Relaxed structures from a DFT study of these cases:
- a 2-atom Mo cluster on α-cristobalite SiO2(101) with 4.9 Si-H per nm²
- a single Mo adatom on α-cristobalite SiO2(101) with 4.9 Si-H per nm²
- a 3-atom Mo cluster on α-cristobalite SiO2(101) with 4.9 Si-H per nm²
- a 4-atom Mo cluster on α-cristobalite SiO2(101) with 4.9 Si-H per nm²
- a 5-atom Mo cluster on α-cristobalite SiO2(101) with 4.9 Si-H per nm²
- a 6-atom Mo cluster on α-cristobalite SiO2(101) with 4.9 Si-H per nm²

They can include metastable forms and reference structures, such as a clean host or a free molecule. Learned potentials proposed many of the starting structures, and made any amorphous part.

A slab (H16Mo2O56Si32), relaxed in rev-vdW-DF2 with the first 40 atoms held:
106
Lattice="12.8567 0 0 -2.0524 12.6918 0 0 0 26.7" pbc="T T F"
H 7.08 2.814 2
H 3.353 5.987 2
H -0.375 9.16 2
H 8.755 12.333 2
H 1.73 0.184 2.474
H 10.859 3.357 2.474
H 7.132 6.53 2.474
H 3.405 9.703 2.474
O 5.86 1.102 3.332
O 2.133 4.275 3.332
O 11.262 7.448 3.332
O 7.535 10.621 3.332
Si 6.589 2.542 3.355
Si 2.862 5.715 3.355
Si -0.866 8.888 3.355
Si 8.264 12.061 3.355
Si 2.254 0.294 3.843
O 9.267 0.518 3.774
Si 11.383 3.467 3.843
O 5.539 3.691 3.774
Si 7.656 6.64 3.843
O 1.812 6.864 3.774
Si 3.929 9.813 3.843
O 10.941 10.037 3.774
O 0 2.816 3.898
O 9.129 5.989 3.898
O 5.402 9.162 3.898
O 1.675 12.335 3.898
Si 5.232 0.017 4.345
O 2.383 1.84 4.29
Si 1.505 3.19 4.345
O 11.512 5.013 4.29
Si 10.634 6.363 4.345
O 7.785 8.186 4.29
Si 6.907 9.536 4.345
O 4.058 11.359 4.29
O 7.806 2.578 4.414
O 4.078 5.75 4.414
O 0.351 8.923 4.414
O 9.48 12.096 4.414
Si 9.105 1.718 4.864
O 10.417 2.674 4.892
Si 5.377 4.888 4.864
O 6.689 5.846 4.892
Si 1.651 8.061 4.864
O 2.961 9.02 4.891
Si 10.779 11.234 4.864
O -0.767 12.193 4.892
O 5.266 0.645 5.848
O 1.544 3.82 5.848
O 10.666 6.991 5.849
O 6.94 10.165 5.848
O 8.885 1.135 6.363
O 5.154 4.283 6.353
O 1.436 7.458 6.356
O 10.561 10.626 6.353
Si 4.682 0.348 7.334
O 0.212 2.079 7.308
Si 0.963 3.525 7.333
O 9.357 5.232 7.312
Si 10.086 6.69 7.335
O 5.625 8.412 7.314
Si 6.359 9.865 7.335
O 1.884 11.593 7.311
O 3.618 1.505 7.747
O -0.103 4.682 7.745
O 5.289 11.014 7.748
O 9.017 7.838 7.755
O 10.967 0.566 7.924
Si 9.492 1.246 7.867
O 7.241 3.722 7.916
Si 5.77 4.416 7.853
O 3.521 6.904 7.931
Si 2.055 7.599 7.856
O -0.21 10.072 7.929
Si -1.68 10.757 7.855
O 9.667 2.803 8.35
O 5.949 5.972 8.299
O 2.224 9.156 8.299
O -1.512 12.318 8.294
O 5.871 0.379 8.445
Si 12.486 0.972 8.352
O 2.145 3.554 8.45
Si 8.741 4.161 8.377
O 11.278 6.729 8.443
Si 5.036 7.321 8.376
O 7.553 9.903 8.441
Si 1.302 10.499 8.374
O 8.499 0.469 8.88
Si 3.466 2.686 8.87
O 4.776 3.653 8.882
Si -0.254 5.872 8.858
O 1.056 6.835 8.882
Si 8.866 9.031 8.869
O 10.181 9.992 8.88
Si 5.133 12.199 8.869
H 12.519 1.534 9.746
H 8.778 4.721 9.747
H 5.076 7.865 9.749
H 1.338 11.045 9.747
H 3.285 2.131 10.223
H -0.445 5.296 10.216
H 8.681 8.482 10.224
H 4.948 11.643 10.22
Mo 11.163 3.058 10.915
Mo 10.609 2.522 12.681

A slab (H16Mo3O56Si32, net moment 2 μB), relaxed in r2SCAN+rVV10 with the first 40 atoms held:
107
Lattice="12.8567 0 0 -2.0524 12.6918 0 0 0 26.7" pbc="T T F"
H 7.08 2.814 2
H 3.353 5.987 2
H -0.375 9.16 2
H 8.755 12.333 2
H 1.73 0.184 2.474
H 10.859 3.357 2.474
H 7.132 6.53 2.474
H 3.405 9.703 2.474
O 5.86 1.102 3.332
O 2.133 4.275 3.332
O 11.262 7.448 3.332
O 7.535 10.621 3.332
Si 6.589 2.542 3.355
Si 2.862 5.715 3.355
Si -0.866 8.888 3.355
Si 8.264 12.061 3.355
Si 2.254 0.294 3.843
O 9.267 0.518 3.774
Si 11.383 3.467 3.843
O 5.539 3.691 3.774
Si 7.656 6.64 3.843
O 1.812 6.864 3.774
Si 3.929 9.813 3.843
O 10.941 10.037 3.774
O 0 2.816 3.898
O 9.129 5.989 3.898
O 5.402 9.162 3.898
O 1.675 12.335 3.898
Si 5.232 0.017 4.345
O 2.383 1.84 4.29
Si 1.505 3.19 4.345
O 11.512 5.013 4.29
Si 10.634 6.363 4.345
O 7.785 8.186 4.29
Si 6.907 9.536 4.345
O 4.058 11.359 4.29
O 7.806 2.578 4.414
O 4.078 5.75 4.414
O 0.351 8.923 4.414
O 9.48 12.096 4.414
Si 9.104 1.719 4.846
Si 5.376 4.891 4.845
Si 1.646 8.064 4.847
Si 10.778 11.238 4.846
O 10.407 2.674 4.864
O 6.681 5.843 4.864
O 2.952 9.016 4.865
O -0.775 12.194 4.863
O 5.273 0.642 5.835
O 1.538 3.828 5.827
O 10.662 6.994 5.832
O 6.961 10.193 5.82
O 8.901 1.133 6.333
O 5.181 4.287 6.333
O 1.423 7.476 6.338
O 10.585 10.647 6.333
Si 4.717 0.411 7.33
O 0.204 2.157 7.344
Si 0.976 3.572 7.312
Si 10.127 6.758 7.333
O 5.638 8.485 7.257
Si 6.383 9.914 7.3
O 9.402 5.318 7.398
O 1.851 11.709 7.364
O 3.735 1.634 7.718
O -0.038 4.764 7.715
O 9.09 7.92 7.742
O 5.341 11.078 7.71
Si 9.512 1.288 7.821
Si 5.825 4.505 7.798
O 3.562 7.013 7.792
Si 2.098 7.678 7.794
Si -1.674 10.826 7.825
O 10.979 0.619 7.897
O 7.274 3.814 7.904
O -0.212 10.15 7.931
O 5.991 6.069 8.143
O 9.671 2.841 8.244
O 2.215 9.234 8.182
O -1.512 12.387 8.22
Si 12.481 1.023 8.348
Si 5.056 7.382 8.305
O 5.917 0.417 8.41
O 2.189 3.61 8.376
Si 8.783 4.188 8.38
O 11.371 6.836 8.373
O 7.57 9.939 8.396
Si 1.297 10.558 8.361
O 8.525 0.53 8.844
Si 3.511 2.796 8.821
Si -0.208 5.949 8.801
Si 8.892 9.109 8.834
O 10.178 10.091 8.85
Si 5.178 12.249 8.824
O 4.823 3.788 8.879
O 1.137 6.891 8.872
H 5.181 8.078 9.622
H 12.519 1.52 9.731
H 8.803 4.662 9.771
H 1.359 11.024 9.752
H 3.348 2.249 10.174
H -0.386 5.42 10.161
H 8.709 8.563 10.182
H 4.999 11.688 10.166
Mo 4.337 4.978 11.044
Mo 2.377 6.382 10.999
Mo 4.377 7.141 11.319

A slab (H16Mo3O56Si32), relaxed in r2SCAN+rVV10 with the first 40 atoms held:
107
Lattice="12.8567 0 0 -2.0524 12.6918 0 0 0 26.7" pbc="T T F"
H 7.08 2.814 2
H 3.353 5.987 2
H -0.375 9.16 2
H 8.755 12.333 2
H 1.73 0.184 2.474
H 10.859 3.357 2.474
H 7.132 6.53 2.474
H 3.405 9.703 2.474
O 5.86 1.102 3.332
O 2.133 4.275 3.332
O 11.262 7.448 3.332
O 7.535 10.621 3.332
Si 6.589 2.542 3.355
Si 2.862 5.715 3.355
Si -0.866 8.888 3.355
Si 8.264 12.061 3.355
Si 2.254 0.294 3.843
O 9.267 0.518 3.774
Si 11.383 3.467 3.843
O 5.539 3.691 3.774
Si 7.656 6.64 3.843
O 1.812 6.864 3.774
Si 3.929 9.813 3.843
O 10.941 10.037 3.774
O 0 2.816 3.898
O 9.129 5.989 3.898
O 5.402 9.162 3.898
O 1.675 12.335 3.898
Si 5.232 0.017 4.345
O 2.383 1.84 4.29
Si 1.505 3.19 4.345
O 11.512 5.013 4.29
Si 10.634 6.363 4.345
O 7.785 8.186 4.29
Si 6.907 9.536 4.345
O 4.058 11.359 4.29
O 7.806 2.578 4.414
O 4.078 5.75 4.414
O 0.351 8.923 4.414
O 9.48 12.096 4.414
Si 9.104 1.72 4.845
Si 5.377 4.894 4.842
Si 1.649 8.066 4.844
Si 10.778 11.238 4.846
O 10.411 2.669 4.864
O 6.68 5.846 4.864
O 2.952 9.021 4.861
O -0.775 12.192 4.864
O 5.242 0.65 5.833
O 1.591 3.772 5.849
O 10.656 6.979 5.839
O 6.926 10.167 5.834
O 8.897 1.137 6.333
O 5.167 4.312 6.332
O 1.449 7.473 6.325
O 10.567 10.66 6.336
Si 4.642 0.427 7.31
Si 0.884 3.59 7.279
Si 10.103 6.733 7.337
O 5.536 8.513 7.311
Si 6.33 9.921 7.311
O 0.228 2.125 7.387
O 9.3 5.324 7.352
O 1.795 11.716 7.35
O -0.203 4.757 7.455
O 3.625 1.646 7.665
O 9.067 7.92 7.709
O 5.309 11.113 7.698
Si 9.471 1.315 7.832
Si 5.752 4.508 7.824
Si 2.005 7.665 7.827
Si -1.715 10.818 7.838
O 10.94 0.653 7.942
O -0.252 10.148 7.942
O 7.2 3.817 7.951
O 3.473 6.978 7.967
O 5.902 6.065 8.223
O 2.178 9.235 8.19
O 9.609 2.867 8.252
O -1.562 12.372 8.264
O 5.838 0.445 8.398
Si 12.452 1.02 8.39
O 2.094 3.695 8.444
Si 8.719 4.214 8.374
O 11.295 6.744 8.423
Si 4.991 7.399 8.352
O 7.519 9.914 8.405
Si 1.258 10.558 8.353
O 8.457 0.564 8.839
Si 3.451 2.785 8.802
O 4.709 3.792 8.84
O 1.015 6.892 8.835
Si 8.854 9.084 8.816
O 10.126 10.083 8.847
Si 5.111 12.285 8.805
Si -0.431 5.629 8.867
H 5.071 7.911 9.728
H 1.331 11.04 9.74
H 12.493 1.525 9.773
H 8.745 4.712 9.757
H 11.418 4.724 9.779
H 3.245 2.196 10.126
Mo 1.496 5.185 10.088
H 4.923 11.723 10.145
H 8.674 8.524 10.159
Mo -0.369 4.553 11.486
Mo 1.484 4.742 12.343

A slab (H16Mo3O56Si32, net moment 2 μB), relaxed in r2SCAN+rVV10 with the first 40 atoms held:
107
Lattice="12.8567 0 0 -2.0524 12.6918 0 0 0 26.7" pbc="T T F"
H 7.08 2.814 2
H 3.353 5.987 2
H -0.375 9.16 2
H 8.755 12.333 2
H 1.73 0.184 2.474
H 10.859 3.357 2.474
H 7.132 6.53 2.474
H 3.405 9.703 2.474
O 5.86 1.102 3.332
O 2.133 4.275 3.332
O 11.262 7.448 3.332
O 7.535 10.621 3.332
Si 6.589 2.542 3.355
Si 2.862 5.715 3.355
Si -0.866 8.888 3.355
Si 8.264 12.061 3.355
Si 2.254 0.294 3.843
O 9.267 0.518 3.774
Si 11.383 3.467 3.843
O 5.539 3.691 3.774
Si 7.656 6.64 3.843
O 1.812 6.864 3.774
Si 3.929 9.813 3.843
O 10.941 10.037 3.774
O 0 2.816 3.898
O 9.129 5.989 3.898
O 5.402 9.162 3.898
O 1.675 12.335 3.898
Si 5.232 0.017 4.345
O 2.383 1.84 4.29
Si 1.505 3.19 4.345
O 11.512 5.013 4.29
Si 10.634 6.363 4.345
O 7.785 8.186 4.29
Si 6.907 9.536 4.345
O 4.058 11.359 4.29
O 7.806 2.578 4.414
O 4.078 5.75 4.414
O 0.351 8.923 4.414
O 9.48 12.096 4.414
Si 9.104 1.719 4.846
Si 5.376 4.891 4.844
Si 1.646 8.064 4.848
Si 10.778 11.238 4.847
O 10.408 2.675 4.865
O 6.681 5.843 4.866
O 2.952 9.016 4.866
O -0.775 12.194 4.864
O 5.265 0.643 5.836
O 1.536 3.834 5.824
O 10.663 7 5.829
O 6.963 10.194 5.82
O 8.905 1.132 6.334
O 5.183 4.279 6.329
O 1.427 7.475 6.34
O 10.586 10.646 6.334
Si 4.731 0.4 7.339
O 0.247 2.131 7.34
Si 0.993 3.558 7.313
Si 10.151 6.753 7.336
O 5.674 8.473 7.269
Si 6.405 9.909 7.306
O 9.45 5.301 7.404
O 1.894 11.681 7.376
O 3.732 1.602 7.75
O -0.043 4.726 7.733
O 5.355 11.061 7.727
Si 9.534 1.276 7.817
Si 5.851 4.484 7.784
O 3.585 7.004 7.769
Si 2.113 7.653 7.795
O 9.102 7.897 7.762
Si -1.656 10.811 7.821
O 11.003 0.61 7.871
O 7.309 3.807 7.861
O -0.191 10.139 7.901
O 6.006 6.046 8.14
O 9.695 2.826 8.249
O 2.221 9.204 8.212
O -1.494 12.368 8.23
Si 12.501 1.007 8.343
Si 5.075 7.363 8.296
O 5.95 0.424 8.399
O 2.221 3.616 8.359
Si 8.807 4.174 8.372
O 11.411 6.843 8.355
O 7.605 9.942 8.388
Si 1.311 10.537 8.365
O 8.557 0.509 8.844
Si 3.527 2.792 8.833
Si -0.193 5.929 8.803
Si 8.913 9.099 8.842
Si 5.198 12.245 8.828
O 4.876 3.738 8.868
O 1.178 6.83 8.866
O 10.211 10.064 8.851
H 5.166 8.007 9.638
H 12.522 1.511 9.723
H 8.798 4.645 9.763
H 1.347 11.005 9.756
H 3.357 2.271 10.197
H -0.393 5.418 10.166
H 8.716 8.568 10.193
H 5.006 11.699 10.174
Mo 2.45 6.154 10.946
Mo 4.453 4.803 11.057
Mo 4.346 7.014 11.345

A slab (H16Mo3O56Si32, net moment 2 μB), relaxed in r2SCAN+rVV10 with the first 40 atoms held:
107
Lattice="12.8567 0 0 -2.0524 12.6918 0 0 0 26.7" pbc="T T F"
H 7.08 2.814 2
H 3.353 5.987 2
H -0.375 9.16 2
H 8.755 12.333 2
H 1.73 0.184 2.474
H 10.859 3.357 2.474
H 7.132 6.53 2.474
H 3.405 9.703 2.474
O 5.86 1.102 3.332
O 2.133 4.275 3.332
O 11.262 7.448 3.332
O 7.535 10.621 3.332
Si 6.589 2.542 3.355
Si 2.862 5.715 3.355
Si -0.866 8.888 3.355
Si 8.264 12.061 3.355
Si 2.254 0.294 3.843
O 9.267 0.518 3.774
Si 11.383 3.467 3.843
O 5.539 3.691 3.774
Si 7.656 6.64 3.843
O 1.812 6.864 3.774
Si 3.929 9.813 3.843
O 10.941 10.037 3.774
O 0 2.816 3.898
O 9.129 5.989 3.898
O 5.402 9.162 3.898
O 1.675 12.335 3.898
Si 5.232 0.017 4.345
O 2.383 1.84 4.29
Si 1.505 3.19 4.345
O 11.512 5.013 4.29
Si 10.634 6.363 4.345
O 7.785 8.186 4.29
Si 6.907 9.536 4.345
O 4.058 11.359 4.29
O 7.806 2.578 4.414
O 4.078 5.75 4.414
O 0.351 8.923 4.414
O 9.48 12.096 4.414
Si 9.101 1.718 4.847
Si 5.376 4.892 4.846
Si 1.649 8.065 4.846
Si 10.778 11.237 4.845
O 10.406 2.67 4.866
O 6.679 5.848 4.864
O 2.953 9.02 4.865
O -0.773 12.188 4.865
O 5.26 0.649 5.832
O 1.558 3.846 5.821
O 10.674 6.989 5.835
O 6.94 10.175 5.827
O 8.883 1.129 6.339
O 5.181 4.301 6.334
O 1.448 7.477 6.333
O 10.582 10.632 6.333
Si 4.731 0.401 7.333
O 0.257 2.122 7.26
Si 0.99 3.557 7.303
Si 10.128 6.749 7.333
O 5.634 8.484 7.342
Si 6.391 9.906 7.315
O 9.325 5.35 7.363
O 1.968 11.646 7.393
O -0.059 4.711 7.721
O 9.139 7.962 7.734
O 5.364 11.085 7.727
O 11.031 0.665 7.784
Si 9.565 1.324 7.793
O 3.688 1.552 7.753
Si 5.788 4.468 7.824
Si 2.067 7.623 7.819
Si -1.621 10.839 7.795
O 7.253 3.796 7.912
O 3.537 6.96 7.88
O -0.169 10.15 7.884
O 9.674 2.877 8.194
O 5.949 6.026 8.231
O -1.454 12.4 8.152
Si 12.524 1.024 8.313
Si 5.037 7.358 8.346
O 2.223 9.174 8.252
O 5.981 0.482 8.367
O 2.185 3.59 8.391
Si 8.757 4.204 8.358
O 11.337 6.759 8.404
O 7.61 9.957 8.371
Si 1.335 10.522 8.374
Si 3.498 2.75 8.838
O 4.793 3.721 8.848
Si -0.214 5.892 8.826
O 1.088 6.853 8.841
Si 8.925 9.137 8.827
Si 5.2 12.281 8.8
O 8.604 0.524 8.864
O 10.243 10.116 8.877
H -0.185 1.729 9.623
H 8.804 4.673 9.749
H 5.063 7.86 9.727
H 1.343 11.003 9.762
H 3.308 2.214 10.188
H -0.4 5.342 10.172
H 8.75 8.603 10.184
H 5.027 11.77 10.169
Mo 9.789 0.022 10.956
Mo 9.753 11.388 11.068
Mo 11.833 0.814 11.305

A slab (H16Mo3O56Si32), relaxed in r2SCAN+rVV10 with the first 40 atoms held:
107
Lattice="12.8567 0 0 -2.0524 12.6918 0 0 0 26.7" pbc="T T F"
H 7.08 2.814 2
H 3.353 5.987 2
H -0.375 9.16 2
H 8.755 12.333 2
H 1.73 0.184 2.474
H 10.859 3.357 2.474
H 7.132 6.53 2.474
H 3.405 9.703 2.474
O 5.86 1.102 3.332
O 2.133 4.275 3.332
O 11.262 7.448 3.332
O 7.535 10.621 3.332
Si 6.589 2.542 3.355
Si 2.862 5.715 3.355
Si -0.866 8.888 3.355
Si 8.264 12.061 3.355
Si 2.254 0.294 3.843
O 9.267 0.518 3.774
Si 11.383 3.467 3.843
O 5.539 3.691 3.774
Si 7.656 6.64 3.843
O 1.812 6.864 3.774
Si 3.929 9.813 3.843
O 10.941 10.037 3.774
O 0 2.816 3.898
O 9.129 5.989 3.898
O 5.402 9.162 3.898
O 1.675 12.335 3.898
Si 5.232 0.017 4.345
O 2.383 1.84 4.29
Si 1.505 3.19 4.345
O 11.512 5.013 4.29
Si 10.634 6.363 4.345
O 7.785 8.186 4.29
Si 6.907 9.536 4.345
O 4.058 11.359 4.29
O 7.806 2.578 4.414
O 4.078 5.75 4.414
O 0.351 8.923 4.414
O 9.48 12.096 4.414
Si 9.105 1.718 4.844
Si 5.375 4.894 4.843
O 10.413 2.668 4.865
O 6.678 5.847 4.864
Si 1.643 8.058 4.861
O 2.95 9.015 4.855
Si 10.778 11.236 4.851
O -0.775 12.191 4.863
O 5.274 0.692 5.815
O 1.522 3.786 5.849
O 6.983 10.246 5.795
O 10.629 6.952 5.851
O 8.914 1.124 6.333
O 5.156 4.31 6.334
O 10.591 10.645 6.345
O 1.455 7.484 6.363
Si 0.851 3.376 7.249
O 9.129 5.209 7.173
Si 4.715 0.514 7.311
O 0.545 1.796 7.304
Si 10.004 6.575 7.293
O 5.912 8.498 7.341
Si 6.535 9.977 7.316
O 1.774 11.87 7.365
O -0.505 4.187 7.542
O 3.737 7.093 7.562
O 3.756 1.772 7.686
Si 2.272 7.788 7.743
Si 9.534 1.298 7.817
Si 5.741 4.497 7.826
O 9.01 7.762 7.76
O -0.098 10.099 7.797
Si -1.606 10.665 7.823
O 5.429 11.064 7.768
O 11.028 0.688 7.869
O 2.442 9.397 7.909
O 7.117 3.668 7.986
O 6.051 6.036 8.194
Si 5.17 7.396 8.241
Si 1.384 10.572 8.248
O 9.595 2.849 8.255
Si 8.638 4.152 8.302
O 7.802 10.047 8.318
O 5.945 0.447 8.359
Si 12.556 0.888 8.362
O 2.039 3.706 8.402
O 11.169 6.376 8.391
O -1.589 12.166 8.427
Si 3.435 2.871 8.822
Si 8.951 8.999 8.804
O 10.377 9.751 8.819
Si 5.195 12.278 8.819
O 8.571 0.517 8.852
O 4.627 3.955 8.88
Si -0.692 5.166 8.904
O 1.624 7.199 9.072
H 8.708 4.76 9.639
H 5.042 7.852 9.636
H 12.588 1.53 9.69
H 1.425 10.909 9.68
Mo 1.464 5.378 9.766
H 11.253 4.398 9.903
H 3.212 2.256 10.132
H 8.643 8.529 10.159
H 4.958 11.766 10.171
Mo -0.18 4.53 11.467
Mo 1.754 4.822 12.034

A slab (H16Mo3O56Si32), relaxed in r2SCAN+rVV10 with the first 40 atoms held:
107
Lattice="12.8567 0 0 -2.0524 12.6918 0 0 0 26.7" pbc="T T F"
H 7.08 2.814 2
H 3.353 5.987 2
H -0.375 9.16 2
H 8.755 12.333 2
H 1.73 0.184 2.474
H 10.859 3.357 2.474
H 7.132 6.53 2.474
H 3.405 9.703 2.474
O 5.86 1.102 3.332
O 2.133 4.275 3.332
O 11.262 7.448 3.332
O 7.535 10.621 3.332
Si 6.589 2.542 3.355
Si 2.862 5.715 3.355
Si -0.866 8.888 3.355
Si 8.264 12.061 3.355
Si 2.254 0.294 3.843
O 9.267 0.518 3.774
Si 11.383 3.467 3.843
O 5.539 3.691 3.774
Si 7.656 6.64 3.843
O 1.812 6.864 3.774
Si 3.929 9.813 3.843
O 10.941 10.037 3.774
O 0 2.816 3.898
O 9.129 5.989 3.898
O 5.402 9.162 3.898
O 1.675 12.335 3.898
Si 5.232 0.017 4.345
O 2.383 1.84 4.29
Si 1.505 3.19 4.345
O 11.512 5.013 4.29
Si 10.634 6.363 4.345
O 7.785 8.186 4.29
Si 6.907 9.536 4.345
O 4.058 11.359 4.29
O 7.806 2.578 4.414
O 4.078 5.75 4.414
O 0.351 8.923 4.414
O 9.48 12.096 4.414
Si 9.104 1.719 4.841
Si 5.376 4.899 4.839
Si 10.777 11.236 4.848
O 10.407 2.673 4.867
O 6.686 5.84 4.866
Si 1.653 8.065 4.853
O 2.95 9.027 4.861
O -0.776 12.192 4.863
O 1.528 3.805 5.841
O 10.63 6.983 5.841
O 6.995 10.178 5.823
O 5.252 0.616 5.851
O 8.882 1.116 6.319
O 5.14 4.334 6.334
O 1.502 7.472 6.346
O 10.557 10.641 6.326
O 5.544 8.418 7.135
Si 6.318 9.835 7.234
Si 4.638 0.35 7.32
O 0.17 2.13 7.336
Si 0.941 3.552 7.322
Si 10.061 6.749 7.337
O 1.749 11.66 7.309
O 9.317 5.304 7.356
O 5.28 11.021 7.616
O 3.669 1.573 7.725
O -0.082 4.735 7.715
Si 9.462 1.263 7.817
Si 5.74 4.478 7.818
O 9.033 7.919 7.754
Si 11.084 10.797 7.846
O 10.929 0.609 7.926
O 7.201 3.798 7.9
Si 2.055 7.663 7.86
O -0.313 10.108 7.982
O 3.53 7.04 8.056
O 9.594 2.816 8.245
O 2.138 9.232 8.25
O -1.573 12.36 8.238
Si 8.718 4.172 8.341
O 5.918 6.034 8.292
O 5.822 0.295 8.43
Si 12.442 1.01 8.353
O 2.138 3.572 8.411
O 11.281 6.766 8.4
Si 5.056 7.503 8.435
O 7.41 9.819 8.45
Si 1.199 10.546 8.358
O 8.446 0.477 8.8
Si 3.466 2.745 8.829
Si -0.259 5.921 8.814
O 1.033 6.892 8.842
O 10.029 10.105 8.838
Si 5.126 12.169 8.751
O 4.75 3.737 8.853
Si 8.828 8.994 9.004
H 12.487 1.522 9.731
H 8.729 4.659 9.731
H 1.275 11.085 9.725
H 5.025 11.511 10.077
H 3.301 2.19 10.175
H -0.438 5.362 10.159
Mo 6.274 9.03 10.32
Mo 6.776 6.822 10.367
H 8.358 6.441 11.349
Mo 8.173 8.323 11.306
H 7.473 10.084 11.372

A slab (H16Mo3O56Si32, net moment 2 μB), relaxed in PBEsol with the first 40 atoms held:
107
Lattice="12.8567 0 0 -2.0524 12.6918 0 0 0 26.7" pbc="T T F"
H 7.08 2.814 2
H 3.353 5.987 2
H -0.375 9.16 2
H 8.755 12.333 2
H 1.73 0.184 2.474
H 10.859 3.357 2.474
H 7.132 6.53 2.474
H 3.405 9.703 2.474
O 5.86 1.102 3.332
O 2.133 4.275 3.332
O 11.262 7.448 3.332
O 7.535 10.621 3.332
Si 6.589 2.542 3.355
Si 2.862 5.715 3.355
Si -0.866 8.888 3.355
Si 8.264 12.061 3.355
Si 2.254 0.294 3.843
O 9.267 0.518 3.774
Si 11.383 3.467 3.843
O 5.539 3.691 3.774
Si 7.656 6.64 3.843
O 1.812 6.864 3.774
Si 3.929 9.813 3.843
O 10.941 10.037 3.774
O 0 2.816 3.898
O 9.129 5.989 3.898
O 5.402 9.162 3.898
O 1.675 12.335 3.898
Si 5.232 0.017 4.345
O 2.383 1.84 4.29
Si 1.505 3.19 4.345
O 11.512 5.013 4.29
Si 10.634 6.363 4.345
O 7.785 8.186 4.29
Si 6.907 9.536 4.345
O 4.058 11.359 4.29
O 7.806 2.578 4.414
O 4.078 5.75 4.414
O 0.351 8.923 4.414
O 9.48 12.096 4.414
Si 9.107 1.718 4.859
O 10.414 2.677 4.882
Si 5.378 4.895 4.852
O 6.693 5.84 4.885
Si 1.649 8.062 4.855
O 2.955 9.021 4.881
Si 10.779 11.237 4.862
O -0.769 12.193 4.881
O 5.297 0.656 5.839
O 1.557 3.819 5.843
O 10.669 6.983 5.848
O 6.95 10.151 5.845
O 1.426 7.45 6.342
O 8.907 1.143 6.361
O 5.164 4.303 6.353
O 10.566 10.67 6.368
Si 4.752 0.392 7.34
Si 1.029 3.568 7.349
O 1.882 11.692 7.336
O 0.253 2.151 7.392
Si 10.217 6.773 7.388
Si 6.466 9.879 7.371
O 9.507 5.323 7.52
O 5.869 8.396 7.496
O 3.678 7.077 7.695
O 3.753 1.602 7.754
O 7.319 3.821 7.831
Si 5.847 4.492 7.804
O 0.009 4.753 7.774
Si 2.188 7.666 7.763
O 9.17 7.928 7.82
O 5.378 11.027 7.754
O 11.008 0.617 7.916
Si 9.53 1.28 7.855
O -0.185 10.149 7.892
Si -1.645 10.839 7.852
O 2.225 9.227 8.169
O 9.689 2.828 8.324
Si 1.319 10.551 8.348
O -1.47 12.396 8.28
O 5.949 0.388 8.433
Si 12.504 1.028 8.399
O 2.255 3.62 8.417
Si 8.797 4.182 8.427
O 5.943 5.992 8.379
O 11.508 6.892 8.381
O 7.717 10.067 8.397
Si 5.051 7.447 8.594
Si -0.094 5.97 8.845
O 8.556 0.502 8.889
Si 3.547 2.752 8.878
O 4.896 3.713 8.928
O 1.308 6.835 8.901
Si 8.96 9.143 8.889
O 10.281 10.088 8.943
Si 5.209 12.208 8.857
H 4.266 8.986 9.561
H 12.518 1.524 9.796
H 8.709 4.621 9.841
H 1.372 11.024 9.751
H 3.364 2.208 10.24
H -0.304 5.474 10.226
H 8.707 8.615 10.248
H 5.02 11.673 10.225
Mo 4.807 5.418 10.61
Mo 3.029 6.525 10.872
Mo 4.748 7.993 10.897

A slab (H16Mo3O56Si32, net moment 2 μB), relaxed in rev-vdW-DF2 with the first 40 atoms held:
107
Lattice="12.8567 0 0 -2.0524 12.6918 0 0 0 26.7" pbc="T T F"
H 7.08 2.814 2
H 3.353 5.987 2
H -0.375 9.16 2
H 8.755 12.333 2
H 1.73 0.184 2.474
H 10.859 3.357 2.474
H 7.132 6.53 2.474
H 3.405 9.703 2.474
O 5.86 1.102 3.332
O 2.133 4.275 3.332
O 11.262 7.448 3.332
O 7.535 10.621 3.332
Si 6.589 2.542 3.355
Si 2.862 5.715 3.355
Si -0.866 8.888 3.355
Si 8.264 12.061 3.355
Si 2.254 0.294 3.843
O 9.267 0.518 3.774
Si 11.383 3.467 3.843
O 5.539 3.691 3.774
Si 7.656 6.64 3.843
O 1.812 6.864 3.774
Si 3.929 9.813 3.843
O 10.941 10.037 3.774
O 0 2.816 3.898
O 9.129 5.989 3.898
O 5.402 9.162 3.898
O 1.675 12.335 3.898
Si 5.232 0.017 4.345
O 2.383 1.84 4.29
Si 1.505 3.19 4.345
O 11.512 5.013 4.29
Si 10.634 6.363 4.345
O 7.785 8.186 4.29
Si 6.907 9.536 4.345
O 4.058 11.359 4.29
O 7.806 2.578 4.414
O 4.078 5.75 4.414
O 0.351 8.923 4.414
O 9.48 12.096 4.414
Si 9.105 1.715 4.863
O 10.416 2.676 4.892
Si 5.375 4.892 4.855
O 6.693 5.838 4.894
Si 1.65 8.059 4.864
O 2.957 9.023 4.889
Si 10.778 11.234 4.867
O -0.767 12.194 4.891
O 5.288 0.658 5.844
O 1.552 3.827 5.846
O 10.666 6.998 5.846
O 6.948 10.164 5.846
O 5.142 4.276 6.347
O 1.439 7.429 6.344
O 8.895 1.121 6.359
O 10.559 10.649 6.366
Si 4.714 0.407 7.339
Si 0.985 3.585 7.344
O 1.835 11.705 7.345
O 0.229 2.148 7.374
O 9.382 5.314 7.406
Si 10.125 6.762 7.357
O 5.729 8.421 7.413
Si 6.393 9.888 7.35
O 3.721 1.638 7.729
O -0.053 4.764 7.75
O 5.326 11.064 7.726
Si 5.818 4.478 7.801
O 3.603 6.985 7.849
Si 2.128 7.638 7.811
O 9.075 7.929 7.765
O 10.992 0.597 7.932
Si 9.517 1.273 7.855
O 7.267 3.751 7.872
O -0.208 10.114 7.929
Si -1.667 10.814 7.859
O 2.236 9.221 8.155
O 9.688 2.835 8.29
O 5.973 6.001 8.311
O -1.48 12.379 8.277
Si 12.498 1.019 8.393
O 2.194 3.637 8.442
Si 8.765 4.174 8.387
O 11.353 6.833 8.428
O 7.607 10.02 8.439
Si 1.309 10.535 8.354
O 5.899 0.41 8.454
Si 5.049 7.428 8.57
O 8.523 0.521 8.894
Si 3.501 2.771 8.874
O 4.831 3.769 8.944
Si -0.191 5.962 8.855
O 1.146 6.898 8.898
Si 8.893 9.118 8.875
O 10.21 10.076 8.923
Si 5.17 12.227 8.857
H 4.266 8.98 9.654
H 12.526 1.524 9.783
H 8.73 4.654 9.786
H 1.376 11.004 9.755
H 3.331 2.2 10.221
H -0.387 5.416 10.213
H 8.681 8.558 10.226
H 4.994 11.672 10.213
Mo 5.046 5.434 10.715
Mo 5.025 8.039 10.905
Mo 3.391 6.498 11.423
